Relaxed structures from a DFT study of the step O-SiH3* + H2O → O-SiH2(OH)* + H2 (earlier: SiH3(NiPr2) binds at O-H and loses NiPr2 as HNiPr2) on α-cristobalite SiO2(101) with 4.9 single silanols per nm²

They can include metastable forms, forms that only their symmetry keeps from distorting, and reference structures, such as a clean host or a free molecule. Many lattices were held, and may come from another functional. Learned potentials proposed many of the starting structures, and made any amorphous part.

A slab (18 H, 64 O and 33 Si atoms), relaxed in r2SCAN+rVV10 with the first 40 atoms held:
115
Lattice="12.8567 0 0 -2.0524 12.6918 0 0 0 20" pbc="T T F"
H 7.08 2.814 4.75
H 3.353 5.987 4.75
H -0.375 9.16 4.75
H 8.755 12.333 4.75
H 1.73 0.184 5.224
H 10.859 3.357 5.224
H 7.132 6.53 5.224
H 3.405 9.703 5.224
O 5.86 1.102 6.082
Si 6.589 2.542 6.105
O 2.133 4.275 6.082
Si 2.862 5.715 6.105
O 11.262 7.448 6.082
Si -0.866 8.888 6.105
O 7.535 10.621 6.082
Si 8.264 12.061 6.105
O 9.267 0.518 6.524
O 5.539 3.691 6.524
O 1.812 6.864 6.524
O 10.941 10.037 6.524
Si 2.254 0.295 6.593
O 0 2.816 6.648
Si 11.383 3.467 6.593
O 9.129 5.989 6.648
Si 7.656 6.64 6.593
O 5.402 9.162 6.648
Si 3.929 9.813 6.593
O 1.675 12.335 6.648
O 2.383 1.84 7.04
O 11.512 5.013 7.04
O 7.785 8.186 7.04
O 4.058 11.358 7.04
Si 5.232 0.017 7.095
Si 1.505 3.19 7.095
Si 10.634 6.363 7.095
Si 6.907 9.536 7.095
O 7.806 2.577 7.164
O 4.078 5.75 7.164
O 0.351 8.923 7.164
O 9.481 12.096 7.164
Si 9.107 1.719 7.604
O 10.409 2.676 7.615
Si 5.379 4.894 7.603
O 6.682 5.848 7.615
Si 1.65 8.065 7.605
O 2.953 9.021 7.616
Si 10.775 11.237 7.6
O -0.773 12.188 7.618
O 5.242 0.629 8.593
O 1.53 3.824 8.577
O 10.668 7.01 8.57
O 6.936 10.181 8.571
O 8.924 1.151 9.104
O 5.194 4.328 9.106
O 1.458 7.495 9.106
O 10.529 10.661 9.088
O 0.107 2.124 9.989
Si 0.866 3.555 10.018
O 9.223 5.323 9.965
Si 9.997 6.746 10.007
O 5.467 8.517 9.969
Si 6.262 9.93 10.009
O 1.737 11.683 10.05
Si 4.601 0.395 10.056
O 8.965 7.939 10.345
O 5.25 11.139 10.347
O 3.605 1.621 10.402
O -0.167 4.75 10.358
Si 9.405 1.356 10.639
Si 5.682 4.548 10.636
Si 1.929 7.685 10.646
Si 11.039 10.83 10.614
O -0.349 10.181 10.759
O 10.877 0.74 10.878
O 7.151 3.933 10.879
O 3.409 7.089 10.878
O 9.528 2.921 11.023
O 5.797 6.114 11.015
O -1.67 12.387 11.024
Si 12.429 1.089 11.127
O 2.025 3.588 11.147
Si 8.7 4.302 11.118
O 11.156 6.761 11.136
Si 4.952 7.486 11.116
O 2.028 9.245 11.058
O 7.422 9.931 11.137
Si 1.164 10.608 11.118
O 5.765 0.398 11.18
Si 3.367 2.769 11.522
Si -0.389 5.883 11.497
Si 8.732 9.055 11.498
Si 5.053 12.242 11.524
O 8.35 0.582 11.584
O 4.633 3.772 11.592
O 0.89 6.87 11.584
O 10.009 10.046 11.588
O -0.201 1.776 12.59
O 8.923 5.012 12.571
O 5.16 8.194 12.573
O 1.255 11.267 12.581
H 0.697 1.719 12.945
H 9.826 4.964 12.919
O -0.748 5.172 12.919
H 6.064 8.171 12.921
O 8.38 8.322 12.909
O 3.024 2.123 12.976
H 8.703 7.421 13.029
H 4.929 10.553 12.984
O 4.857 11.515 12.957
H -0.369 4.302 13.086
H 3.682 1.566 13.406
Si 1.71 11.327 14.147
H 2.357 12.642 14.391
H 2.651 10.235 14.473
H 0.501 11.231 14.994

A slab (18 H, 64 O and 33 Si atoms), relaxed in rev-vdW-DF2 with the first 40 atoms held:
115
Lattice="12.8567 0 0 -2.0524 12.6918 0 0 0 20" pbc="T T F"
H 7.08 2.814 4.75
H 3.353 5.987 4.75
H -0.375 9.16 4.75
H 8.755 12.333 4.75
H 1.73 0.184 5.224
H 10.859 3.357 5.224
H 7.132 6.53 5.224
H 3.405 9.703 5.224
O 5.86 1.102 6.082
Si 6.589 2.542 6.105
O 2.133 4.275 6.082
Si 2.862 5.715 6.105
O 11.262 7.448 6.082
Si -0.866 8.888 6.105
O 7.535 10.621 6.082
Si 8.264 12.061 6.105
O 9.267 0.518 6.524
O 5.539 3.691 6.524
O 1.812 6.864 6.524
O 10.941 10.037 6.524
Si 2.254 0.295 6.593
O 0 2.816 6.648
Si 11.383 3.467 6.593
O 9.129 5.989 6.648
Si 7.656 6.64 6.593
O 5.402 9.162 6.648
Si 3.929 9.813 6.593
O 1.675 12.335 6.648
O 2.383 1.84 7.04
O 11.512 5.013 7.04
O 7.785 8.186 7.04
O 4.058 11.358 7.04
Si 5.232 0.017 7.095
Si 1.505 3.19 7.095
Si 10.634 6.363 7.095
Si 6.907 9.536 7.095
O 7.806 2.577 7.164
O 4.078 5.75 7.164
O 0.351 8.923 7.164
O 9.481 12.096 7.164
Si 9.108 1.715 7.625
O 10.419 2.677 7.647
Si 5.381 4.889 7.624
O 6.692 5.849 7.648
Si 1.651 8.06 7.627
O 2.963 9.022 7.648
Si 10.776 11.232 7.622
O -0.763 12.188 7.65
O 5.245 0.641 8.604
O 1.535 3.834 8.588
O 10.673 7.021 8.581
O 6.941 10.191 8.582
O 8.912 1.134 9.133
O 5.181 4.311 9.135
O 1.445 7.477 9.136
O 10.511 10.646 9.117
O 0.113 2.107 10.007
Si 0.859 3.559 10.035
O 9.227 5.307 9.981
Si 9.99 6.75 10.024
O 5.47 8.503 9.988
Si 6.256 9.935 10.027
Si 4.593 0.398 10.075
O 1.742 11.663 10.059
O 3.569 1.619 10.42
O -0.201 4.751 10.367
O 8.932 7.94 10.354
O 5.221 11.144 10.357
Si 11.051 10.803 10.648
Si 9.418 1.332 10.676
Si 5.695 4.524 10.672
Si 1.941 7.66 10.684
O -0.336 10.12 10.768
O 10.892 0.68 10.904
O 7.167 3.874 10.903
O 3.424 7.032 10.905
O 9.58 2.905 11.068
O 5.848 6.098 11.06
O 2.073 9.228 11.108
Si 1.176 10.586 11.149
O -1.621 12.366 11.069
O 5.752 0.424 11.222
Si 12.447 1.067 11.165
O 2.015 3.621 11.184
Si 8.718 4.281 11.154
O 11.147 6.791 11.173
Si 4.969 7.466 11.154
O 7.414 9.962 11.175
Si -0.407 5.878 11.533
Si 8.716 9.05 11.535
O 8.356 0.57 11.643
Si 3.351 2.767 11.563
O 0.896 6.852 11.644
O 10.019 10.026 11.647
Si 5.037 12.237 11.563
O 4.642 3.756 11.651
O -0.194 1.769 12.637
O 8.928 5.008 12.617
O 5.168 8.188 12.62
O 1.241 11.267 12.614
O 8.335 8.297 12.945
H 0.716 1.714 12.994
O 2.978 2.115 13.023
H 9.844 4.963 12.964
O -0.794 5.148 12.955
H 6.083 8.155 12.971
H 4.915 10.516 13.011
O 4.817 11.487 12.996
H -0.426 4.258 13.109
H 8.657 7.381 13.054
H 3.632 1.542 13.461
Si 1.653 11.305 14.21
H 2.598 10.208 14.549
H 2.284 12.636 14.479
H 0.407 11.192 15.019

A slab (18 H, 64 O and 33 Si atoms), relaxed in PBEsol with the first 40 atoms held:
115
Lattice="12.8567 0 0 -2.0524 12.6918 0 0 0 20" pbc="T T F"
H 7.08 2.814 4.75
H 3.353 5.987 4.75
H -0.375 9.16 4.75
H 8.755 12.333 4.75
H 1.73 0.184 5.224
H 10.859 3.357 5.224
H 7.132 6.53 5.224
H 3.405 9.703 5.224
O 5.86 1.102 6.082
Si 6.589 2.542 6.105
O 2.133 4.275 6.082
Si 2.862 5.715 6.105
O 11.262 7.448 6.082
Si -0.866 8.888 6.105
O 7.535 10.621 6.082
Si 8.264 12.061 6.105
O 9.267 0.518 6.524
O 5.539 3.691 6.524
O 1.812 6.864 6.524
O 10.941 10.037 6.524
Si 2.254 0.295 6.593
O 0 2.816 6.648
Si 11.383 3.467 6.593
O 9.129 5.989 6.648
Si 7.656 6.64 6.593
O 5.402 9.162 6.648
Si 3.929 9.813 6.593
O 1.675 12.335 6.648
O 2.383 1.84 7.04
O 11.512 5.013 7.04
O 7.785 8.186 7.04
O 4.058 11.358 7.04
Si 5.232 0.017 7.095
Si 1.505 3.19 7.095
Si 10.634 6.363 7.095
Si 6.907 9.536 7.095
O 7.806 2.577 7.164
O 4.078 5.75 7.164
O 0.351 8.923 7.164
O 9.481 12.096 7.164
Si 9.111 1.718 7.621
O 10.417 2.678 7.635
Si 5.382 4.892 7.62
O 6.689 5.85 7.636
Si 1.653 8.063 7.623
O 2.96 9.023 7.636
Si 10.777 11.235 7.618
O -0.765 12.187 7.638
O 5.229 0.613 8.612
O 1.533 3.831 8.583
O 10.674 7.015 8.577
O 6.938 10.18 8.581
O 8.934 1.167 9.14
O 5.199 4.335 9.139
O 1.464 7.501 9.141
O 10.515 10.675 9.12
O 0.117 2.108 10.001
Si 0.859 3.558 10.026
O 9.203 5.324 9.97
Si 9.984 6.752 10.014
O 5.427 8.529 9.984
Si 6.244 9.938 10.021
Si 4.592 0.395 10.09
O 1.714 11.682 10.116
O -0.202 4.746 10.349
O 8.941 7.952 10.331
O 5.238 11.168 10.339
O 3.594 1.634 10.428
Si 9.401 1.379 10.691
Si 5.671 4.567 10.685
Si 1.911 7.684 10.7
Si 11.012 10.833 10.663
O -0.376 10.166 10.813
O 10.877 0.765 10.964
O 7.143 3.95 10.967
O 3.396 7.096 10.974
O 9.525 2.946 11.095
O 5.796 6.138 11.069
O 2.005 9.244 11.14
O -1.68 12.388 11.104
O 5.756 0.416 11.226
Si 12.44 1.114 11.188
O 2.016 3.631 11.165
Si 8.699 4.338 11.175
O 11.139 6.782 11.158
Si 4.946 7.517 11.175
O 7.396 9.945 11.169
Si 1.133 10.611 11.197
Si -0.422 5.865 11.513
Si 8.7 9.041 11.519
O 8.345 0.593 11.637
Si 3.346 2.783 11.556
O 4.62 3.786 11.649
O 0.87 6.845 11.632
O 9.98 10.039 11.642
Si 5.047 12.241 11.555
O -0.146 1.846 12.632
O 8.967 5.096 12.608
O 5.211 8.25 12.621
O 1.195 11.262 12.671
H 0.791 1.833 12.929
O -0.829 5.119 12.918
H 9.905 5.058 12.906
H 6.15 8.219 12.916
O 8.312 8.259 12.908
O 2.939 2.14 13.007
H -0.5 4.204 13.031
H 8.607 7.325 12.972
H 4.951 10.504 12.971
O 4.845 11.476 12.977
H 3.556 1.517 13.442
Si 1.687 11.471 14.222
H 4.359 0.149 14.327
H 2.68 10.439 14.634
H 0.483 11.432 15.107

A slab (18 H, 65 O and 33 Si atoms), relaxed in r2SCAN+rVV10 with the first 40 atoms held:
116
Lattice="12.8567 0 0 -2.0524 12.6918 0 0 0 20" pbc="T T F"
H 7.08 2.814 4.75
H 3.353 5.987 4.75
H -0.375 9.16 4.75
H 8.755 12.333 4.75
H 1.73 0.184 5.224
H 10.859 3.357 5.224
H 7.132 6.53 5.224
H 3.405 9.703 5.224
O 5.86 1.102 6.082
Si 6.589 2.542 6.105
O 2.133 4.275 6.082
Si 2.862 5.715 6.105
O 11.262 7.448 6.082
Si -0.866 8.888 6.105
O 7.535 10.621 6.082
Si 8.264 12.061 6.105
O 9.267 0.518 6.524
O 5.539 3.691 6.524
O 1.812 6.864 6.524
O 10.941 10.037 6.524
Si 2.254 0.295 6.593
O 0 2.816 6.648
Si 11.383 3.467 6.593
O 9.129 5.989 6.648
Si 7.656 6.64 6.593
O 5.402 9.162 6.648
Si 3.929 9.813 6.593
O 1.675 12.335 6.648
O 2.383 1.84 7.04
O 11.512 5.013 7.04
O 7.785 8.186 7.04
O 4.058 11.358 7.04
Si 5.232 0.017 7.095
Si 1.505 3.19 7.095
Si 10.634 6.363 7.095
Si 6.907 9.536 7.095
O 7.806 2.577 7.164
O 4.078 5.75 7.164
O 0.351 8.923 7.164
O 9.481 12.096 7.164
Si 9.109 1.72 7.602
O 10.409 2.678 7.615
Si 5.379 4.893 7.604
O 6.681 5.849 7.615
Si 1.65 8.064 7.605
O 2.952 9.023 7.617
Si 10.773 11.237 7.598
O -0.772 12.184 7.62
O 5.234 0.626 8.592
O 1.539 3.83 8.574
O 10.676 7.014 8.568
O 6.928 10.183 8.574
O 8.942 1.145 9.103
O 5.201 4.323 9.106
O 1.465 7.487 9.105
O 10.499 10.657 9.078
O 0.169 2.105 9.993
Si 0.9 3.551 10.025
O 9.245 5.312 9.953
Si 10.014 6.735 10.006
O 5.495 8.505 9.984
Si 6.287 9.917 10.025
Si 4.617 0.408 10.067
O 1.786 11.68 10.115
O 3.614 1.62 10.42
O -0.156 4.726 10.371
O 8.977 7.921 10.352
O 5.271 11.114 10.405
Si 9.459 1.355 10.627
Si 5.702 4.532 10.635
Si 1.947 7.669 10.642
Si 11.058 10.805 10.587
O -0.33 10.143 10.651
O 10.929 0.738 10.859
O 7.177 3.916 10.861
O 3.431 7.075 10.865
O 9.565 2.918 11.014
O 5.823 6.099 11.015
O -1.629 12.356 11.01
O 5.824 0.451 11.148
Si 12.485 1.067 11.124
O 2.061 3.608 11.147
Si 8.723 4.291 11.107
O 11.176 6.75 11.131
Si 4.972 7.466 11.121
O 2.044 9.227 11.06
O 7.459 9.927 11.139
Si 1.154 10.573 11.114
Si -0.372 5.871 11.499
Si 8.763 9.042 11.503
Si 5.089 12.281 11.51
O 8.417 0.572 11.584
Si 3.386 2.767 11.552
O 4.666 3.757 11.6
O 0.913 6.85 11.582
O 10.052 10.02 11.585
O -0.142 1.734 12.593
O 8.944 5.001 12.56
O 5.173 8.164 12.583
O 1.112 11.162 12.606
H 0.764 1.707 12.933
H 9.846 4.95 12.909
O -0.744 5.181 12.928
H 6.073 8.121 12.939
O 8.41 8.319 12.919
O 3.04 2.127 12.995
H 8.737 7.419 13.045
O 4.817 11.641 12.989
H -0.325 4.339 13.138
H 4.962 10.695 13.105
H 3.688 1.538 13.434
H 3.413 12.627 13.886
Si 1.516 11.52 14.138
O 4.557 0.142 14.168
H 2.195 10.353 14.738
H 0.295 11.917 14.857

A slab (18 H, 65 O and 33 Si atoms), relaxed in rev-vdW-DF2 with the first 40 atoms held:
116
Lattice="12.8567 0 0 -2.0524 12.6918 0 0 0 20" pbc="T T F"
H 7.08 2.814 4.75
H 3.353 5.987 4.75
H -0.375 9.16 4.75
H 8.755 12.333 4.75
H 1.73 0.184 5.224
H 10.859 3.357 5.224
H 7.132 6.53 5.224
H 3.405 9.703 5.224
O 5.86 1.102 6.082
Si 6.589 2.542 6.105
O 2.133 4.275 6.082
Si 2.862 5.715 6.105
O 11.262 7.448 6.082
Si -0.866 8.888 6.105
O 7.535 10.621 6.082
Si 8.264 12.061 6.105
O 9.267 0.518 6.524
O 5.539 3.691 6.524
O 1.812 6.864 6.524
O 10.941 10.037 6.524
Si 2.254 0.295 6.593
O 0 2.816 6.648
Si 11.383 3.467 6.593
O 9.129 5.989 6.648
Si 7.656 6.64 6.593
O 5.402 9.162 6.648
Si 3.929 9.813 6.593
O 1.675 12.335 6.648
O 2.383 1.84 7.04
O 11.512 5.013 7.04
O 7.785 8.186 7.04
O 4.058 11.358 7.04
Si 5.232 0.017 7.095
Si 1.505 3.19 7.095
Si 10.634 6.363 7.095
Si 6.907 9.536 7.095
O 7.806 2.577 7.164
O 4.078 5.75 7.164
O 0.351 8.923 7.164
O 9.481 12.096 7.164
Si 9.11 1.716 7.624
O 10.419 2.679 7.647
Si 5.38 4.888 7.626
O 6.691 5.85 7.647
Si 1.651 8.059 7.628
O 2.962 9.024 7.648
Si 10.774 11.232 7.62
O -0.762 12.184 7.651
O 5.233 0.634 8.605
O 1.543 3.84 8.585
O 10.68 7.024 8.579
O 6.928 10.194 8.585
O 8.932 1.13 9.134
O 5.188 4.306 9.136
O 1.455 7.469 9.135
O 10.479 10.643 9.107
O 0.171 2.087 10.009
Si 0.889 3.553 10.041
O 9.239 5.299 9.968
Si 10.002 6.741 10.021
O 5.49 8.493 10.004
Si 6.274 9.924 10.043
Si 4.603 0.412 10.088
O 1.785 11.664 10.138
O 3.575 1.622 10.436
O -0.194 4.725 10.376
O 8.94 7.926 10.358
O 5.234 11.121 10.417
Si 11.063 10.779 10.622
Si 9.468 1.335 10.667
Si 5.71 4.509 10.673
Si 1.954 7.643 10.683
O -0.324 10.084 10.662
O 10.939 0.686 10.895
O 7.186 3.86 10.891
O 3.441 7.021 10.902
O 9.611 2.907 11.061
Si 8.734 4.276 11.145
O 5.867 6.084 11.06
O 2.079 9.21 11.113
O -1.587 12.335 11.057
O 5.806 0.481 11.192
Si 12.501 1.048 11.164
O 2.045 3.637 11.186
O 11.16 6.777 11.169
Si 4.985 7.449 11.163
O 7.445 9.959 11.177
Si 1.156 10.55 11.151
Si -0.396 5.862 11.533
Si 8.741 9.038 11.538
O 8.417 0.564 11.643
Si 3.364 2.765 11.593
O 0.911 6.829 11.64
O 10.053 10.001 11.644
Si 5.068 12.28 11.551
O 4.666 3.745 11.66
O -0.13 1.734 12.64
O 8.945 5.005 12.606
O 5.183 8.161 12.633
O 1.075 11.146 12.65
H 0.791 1.712 12.978
O 2.992 2.113 13.04
H 9.86 4.951 12.956
O -0.796 5.148 12.96
H 6.097 8.119 12.986
O 8.357 8.29 12.951
O 4.777 11.624 13.035
H -0.395 4.279 13.149
H 8.674 7.373 13.061
H 4.939 10.669 13.145
H 3.639 1.512 13.492
H 3.37 12.62 13.968
Si 1.472 11.476 14.205
O 4.503 0.127 14.259
H 2.174 10.299 14.785
H 0.234 11.852 14.928

A slab (18 H, 65 O and 33 Si atoms), relaxed in PBEsol with the first 40 atoms held:
116
Lattice="12.8567 0 0 -2.0524 12.6918 0 0 0 20" pbc="T T F"
H 7.08 2.814 4.75
H 3.353 5.987 4.75
H -0.375 9.16 4.75
H 8.755 12.333 4.75
H 1.73 0.184 5.224
H 10.859 3.357 5.224
H 7.132 6.53 5.224
H 3.405 9.703 5.224
O 5.86 1.102 6.082
Si 6.589 2.542 6.105
O 2.133 4.275 6.082
Si 2.862 5.715 6.105
O 11.262 7.448 6.082
Si -0.866 8.888 6.105
O 7.535 10.621 6.082
Si 8.264 12.061 6.105
O 9.267 0.518 6.524
O 5.539 3.691 6.524
O 1.812 6.864 6.524
O 10.941 10.037 6.524
Si 2.254 0.295 6.593
O 0 2.816 6.648
Si 11.383 3.467 6.593
O 9.129 5.989 6.648
Si 7.656 6.64 6.593
O 5.402 9.162 6.648
Si 3.929 9.813 6.593
O 1.675 12.335 6.648
O 2.383 1.84 7.04
O 11.512 5.013 7.04
O 7.785 8.186 7.04
O 4.058 11.358 7.04
Si 5.232 0.017 7.095
Si 1.505 3.19 7.095
Si 10.634 6.363 7.095
Si 6.907 9.536 7.095
O 7.806 2.577 7.164
O 4.078 5.75 7.164
O 0.351 8.923 7.164
O 9.481 12.096 7.164
Si 9.113 1.719 7.619
O 10.417 2.68 7.635
Si 5.382 4.891 7.621
O 6.688 5.851 7.634
Si 1.653 8.062 7.624
O 2.958 9.025 7.636
Si 10.775 11.235 7.615
O -0.764 12.183 7.639
O 5.218 0.605 8.611
O 1.546 3.831 8.584
O 10.685 7.019 8.574
O 6.917 10.186 8.585
O 8.954 1.164 9.14
O 5.211 4.325 9.136
O 1.474 7.49 9.138
O 10.485 10.673 9.11
O 0.184 2.085 10.01
Si 0.899 3.547 10.04
O 9.226 5.313 9.955
Si 10.004 6.741 10.011
O 5.45 8.523 10.008
Si 6.266 9.93 10.045
Si 4.608 0.421 10.102
O 1.775 11.692 10.223
O 8.956 7.934 10.336
O 3.601 1.649 10.427
O -0.183 4.716 10.367
O 5.257 11.143 10.431
Si 11.036 10.805 10.634
Si 9.464 1.383 10.677
Si 5.697 4.551 10.678
Si 1.933 7.665 10.696
O -0.35 10.128 10.691
O 10.935 0.762 10.941
O 7.173 3.93 10.945
O 3.42 7.074 10.96
O 9.573 2.948 11.084
O 5.83 6.123 11.054
O 2.027 9.224 11.136
O -1.635 12.351 11.095
O 5.829 0.512 11.175
Si 12.502 1.086 11.189
O 2.049 3.637 11.183
Si 8.725 4.328 11.16
O 11.162 6.767 11.151
Si 4.968 7.492 11.183
O 7.439 9.942 11.171
Si 1.123 10.568 11.203
Si -0.401 5.851 11.516
Si 8.735 9.025 11.523
Si 5.081 12.311 11.546
O 8.424 0.591 11.642
Si 3.374 2.779 11.588
O 0.894 6.826 11.629
O 10.028 10.007 11.638
O 4.654 3.78 11.653
O -0.087 1.795 12.642
O 8.987 5.086 12.595
O 5.224 8.197 12.641
O 1.03 11.109 12.719
H 0.85 1.788 12.941
H 9.925 5.046 12.896
O -0.82 5.128 12.93
H 6.162 8.164 12.936
O 8.347 8.252 12.917
O 3.014 2.116 13.027
H 8.634 7.316 12.98
O 4.767 11.685 13.035
H -0.458 4.233 13.081
H 4.931 10.732 13.164
H 3.666 1.49 13.457
H 3.381 12.622 13.849
O 4.526 0.175 14.165
Si 1.479 11.543 14.229
H 2.192 10.398 14.867
H 0.266 11.98 14.968
